Relaxed structures: Fm-3m Pb(100) on C2/m AlNbO4(20-1)

9 cells of Pb(100) on 4 of AlNbO4(20-1), with [01-3] along [1-12]; the film is strained by +3.9% and −3.7% in the plane and +0.1% along its normal. The learned potential PET-MAD placed the film on the substrate, for up to three pairs of terminations. DFT then relaxed up to 6 Å on each side of the interface, with the rest of the substrate held and the rest of the film rigid, and the same atoms of each slab alone.

The interface (Al32Nb32O128Pb45), relaxed in r2SCAN+rVV10:
237
Lattice="-1.8774 7.3836 0 -15.0195 0 0 0 0 48" pbc="T T F"
O -15.019 5.112 7.307
O -11.264 5.112 7.307
O -7.509 5.112 7.307
O -3.754 5.112 7.307
Nb -13.141 5.038 8.026
Nb -9.386 5.038 8.026
Nb -5.631 5.038 8.026
Nb -1.876 5.038 8.026
O -13.142 3.496 8.922
O -9.387 3.496 8.922
O -5.632 3.496 8.922
O -1.877 3.496 8.922
O -13.145 6.371 9.188
O -9.39 6.371 9.188
O -5.635 6.371 9.188
O -1.881 6.371 9.188
O -15.019 1.669 9.855
O -11.265 1.669 9.855
O -7.51 1.669 9.855
O -3.755 1.669 9.855
Al -13.142 2.072 10.075
Al -9.387 2.072 10.075
Al -5.632 2.072 10.075
Al -1.877 2.072 10.075
Al -15.018 0.053 10.755
Al -11.263 0.053 10.755
Al -7.509 0.053 10.755
Al -3.754 0.053 10.755
O -13.142 0.377 10.954
O -9.387 0.377 10.954
O -5.632 0.377 10.954
O -1.877 0.377 10.954
O -13.142 2.94 11.663
O -9.387 2.94 11.663
O -5.632 2.94 11.663
O -1.878 2.94 11.663
O -13.143 5.833 11.708
O -9.388 5.833 11.708
O -5.633 5.833 11.708
O -1.878 5.833 11.708
O -15.02 0.974 12.546
O -11.265 0.974 12.546
O -7.51 0.974 12.546
O -3.755 0.974 12.546
Nb -13.142 4.42 12.804
Nb -9.387 4.42 12.804
Nb -5.632 4.42 12.804
Nb -1.877 4.42 12.804
Nb -13.142 1.071 13.095
Nb -9.388 1.071 13.095
Nb -5.633 1.071 13.095
Nb -1.878 1.071 13.095
O -15.02 4.503 13.365
O -11.265 4.503 13.365
O -7.51 4.503 13.365
O -3.755 4.503 13.365
O -13.142 2.557 14.222
O -9.387 2.557 14.222
O -5.632 2.557 14.222
O -1.877 2.557 14.222
O -15.02 7.04 14.193
O -11.265 7.04 14.193
O -7.51 7.04 14.193
O -3.755 7.04 14.193
O -13.142 5.062 14.895
O -9.387 5.062 14.895
O -5.632 5.062 14.895
O -1.877 5.062 14.895
Al -15.02 5.431 15.071
Al -11.265 5.431 15.071
Al -7.51 5.431 15.071
Al -3.755 5.431 15.071
Al -13.142 3.363 15.879
Al -9.387 3.363 15.879
Al -5.632 3.363 15.879
Al -1.877 3.363 15.879
O -15.02 3.732 16.055
O -11.265 3.732 16.055
O -7.51 3.732 16.055
O -3.755 3.732 16.055
O -15.02 6.237 16.728
O -11.265 6.237 16.728
O -7.51 6.237 16.728
O -3.755 6.237 16.728
O -13.142 1.754 16.757
O -9.387 1.754 16.757
O -5.632 1.754 16.757
O -1.877 1.754 16.757
O -13.142 4.29 17.586
O -9.387 4.29 17.586
O -5.632 4.29 17.586
O -1.877 4.29 17.586
Nb -13.142 0.342 17.861
Nb -9.387 0.342 17.861
Nb -5.632 0.342 17.861
Nb -1.877 0.342 17.861
Nb -15.02 4.408 18.138
Nb -11.265 4.408 18.138
Nb -7.51 4.408 18.138
Nb -3.755 4.408 18.138
O -15.02 0.459 18.413
O -11.265 0.459 18.413
O -7.51 0.459 18.413
O -3.755 0.459 18.413
O -15.02 2.995 19.242
O -11.265 2.995 19.242
O -7.51 2.995 19.242
O -3.755 2.995 19.242
O -15.02 5.896 19.271
O -11.265 5.896 19.271
O -7.51 5.896 19.271
O -3.755 5.896 19.271
O -13.142 1.018 19.944
O -9.387 1.018 19.944
O -5.632 1.018 19.944
O -1.877 1.018 19.944
Al -15.02 1.387 20.12
Al -11.265 1.387 20.12
Al -7.51 1.387 20.12
Al -3.755 1.387 20.12
Al -15.02 6.702 20.928
Al -11.265 6.702 20.928
Al -7.51 6.702 20.928
Al -3.755 6.702 20.928
O -13.142 7.071 21.105
O -9.387 7.071 21.105
O -5.632 7.071 21.105
O -1.877 7.071 21.105
O -15.02 2.193 21.778
O -11.265 2.193 21.778
O -7.51 2.193 21.778
O -3.755 2.193 21.778
O -15.02 5.094 21.807
O -11.265 5.094 21.807
O -7.51 5.094 21.807
O -3.755 5.094 21.807
O -13.143 0.245 22.633
O -9.387 0.244 22.632
O -5.632 0.244 22.633
O -1.878 0.245 22.633
Nb -15.022 3.682 22.908
Nb -11.266 3.682 22.908
Nb -7.511 3.682 22.908
Nb -3.757 3.682 22.909
Nb -15.02 0.344 23.183
Nb -11.265 0.344 23.182
Nb -7.51 0.344 23.182
Nb -3.755 0.344 23.183
O -13.145 3.785 23.452
O -9.389 3.788 23.452
O -5.634 3.788 23.455
O -1.88 3.786 23.455
O -15.022 1.816 24.343
O -11.266 1.819 24.336
O -7.511 1.822 24.334
O -3.758 1.82 24.34
O -13.144 6.307 24.269
O -9.388 6.311 24.274
O -5.633 6.31 24.273
O -1.879 6.306 24.269
O -15.021 4.383 25.024
O -11.267 4.384 25.019
O -7.514 4.386 25.023
O -3.758 4.386 25.027
Al -13.144 4.707 25.228
Al -9.392 4.709 25.23
Al -5.637 4.71 25.233
Al -1.879 4.71 25.232
Al -15.021 2.694 25.927
Al -11.267 2.692 25.922
Al -7.516 2.693 25.92
Al -3.76 2.695 25.924
O -13.142 3.096 26.14
O -9.391 3.096 26.139
O -5.64 3.098 26.143
O -1.882 3.099 26.145
O -9.412 5.748 26.797
O -13.149 5.757 26.79
O -5.643 5.756 26.797
O -1.87 5.766 26.792
O -15.017 1.315 27.124
O -11.263 1.293 27.095
O -7.526 1.289 27.087
O -3.767 1.308 27.11
Nb -13.151 7.101 27.946
Nb -9.407 7.103 27.944
Nb -5.648 7.108 27.947
Nb -1.884 7.107 27.952
O -15.014 7.049 28.627
O -11.278 7.028 28.637
O -7.529 7.021 28.606
O -3.76 7.037 28.601
Pb -14.178 2.225 30.738
Pb -2.665 3.001 30.706
Pb -6.099 3.874 30.721
Pb -9.591 4.645 30.779
Pb -10.63 1.551 30.878
Pb -13.176 5.333 30.907
Pb -7.099 0.714 31.06
Pb -1.759 6.185 31.063
Pb -5.392 7.133 31.148
Pb -12.761 0.168 33.149
Pb -1.27 1.006 33.203
Pb -15.432 4.186 33.231
Pb -4.003 5.028 33.24
Pb -7.648 5.908 33.217
Pb -11.181 6.737 33.158
Pb -4.884 1.887 33.257
Pb -8.455 2.699 33.27
Pb -11.943 3.435 33.263
Pb -7.027 0.573 35.739
Pb -10.573 1.393 35.739
Pb -14.12 2.213 35.739
Pb -2.647 3.034 35.739
Pb -6.193 3.854 35.739
Pb -9.739 4.675 35.739
Pb -13.285 5.495 35.739
Pb -1.812 6.316 35.739
Pb -5.358 7.136 35.739
Pb -12.768 0.159 38.302
Pb -1.295 0.979 38.302
Pb -4.841 1.799 38.302
Pb -8.388 2.62 38.302
Pb -11.934 3.44 38.302
Pb -15.48 4.261 38.302
Pb -4.007 5.081 38.302
Pb -7.553 5.901 38.302
Pb -11.1 6.722 38.302
Pb -7.027 0.567 40.671
Pb -10.573 1.387 40.671
Pb -14.119 2.208 40.671
Pb -2.646 3.028 40.671
Pb -6.192 3.848 40.671
Pb -9.739 4.669 40.671
Pb -13.285 5.489 40.671
Pb -1.812 6.31 40.671
Pb -5.358 7.13 40.671

The strained slab of Fm-3m Pb(100) alone (Pb45), relaxed in r2SCAN+rVV10:
45
Lattice="-1.8774 7.3836 0 -15.0195 0 0 0 0 23.04" pbc="T T F"
Pb -7.051 0.579 6.642
Pb -10.593 1.398 6.645
Pb -14.153 2.222 6.643
Pb -2.663 3.039 6.643
Pb -6.223 3.863 6.645
Pb -9.758 4.682 6.645
Pb -13.32 5.505 6.644
Pb -1.833 6.321 6.644
Pb -5.395 7.145 6.644
Pb -12.797 0.172 8.964
Pb -1.325 0.988 8.963
Pb -4.868 1.813 8.962
Pb -8.413 2.629 8.966
Pb -11.961 3.452 8.958
Pb -15.507 4.271 8.969
Pb -4.033 5.092 8.957
Pb -7.581 5.914 8.968
Pb -11.127 6.731 8.962
Pb -7.053 0.58 11.513
Pb -10.599 1.4 11.513
Pb -14.145 2.221 11.513
Pb -2.672 3.041 11.513
Pb -6.218 3.862 11.513
Pb -9.764 4.682 11.513
Pb -13.311 5.502 11.513
Pb -1.837 6.323 11.513
Pb -5.384 7.143 11.513
Pb -12.794 0.166 14.075
Pb -1.321 0.986 14.075
Pb -4.867 1.807 14.075
Pb -8.413 2.627 14.075
Pb -11.959 3.447 14.075
Pb -15.506 4.268 14.075
Pb -4.032 5.088 14.075
Pb -7.579 5.909 14.075
Pb -11.125 6.729 14.075
Pb -7.052 0.574 16.445
Pb -10.598 1.395 16.445
Pb -14.145 2.215 16.445
Pb -2.671 3.035 16.445
Pb -6.218 3.856 16.445
Pb -9.764 4.676 16.445
Pb -13.31 5.497 16.445
Pb -1.837 6.317 16.445
Pb -5.383 7.137 16.445
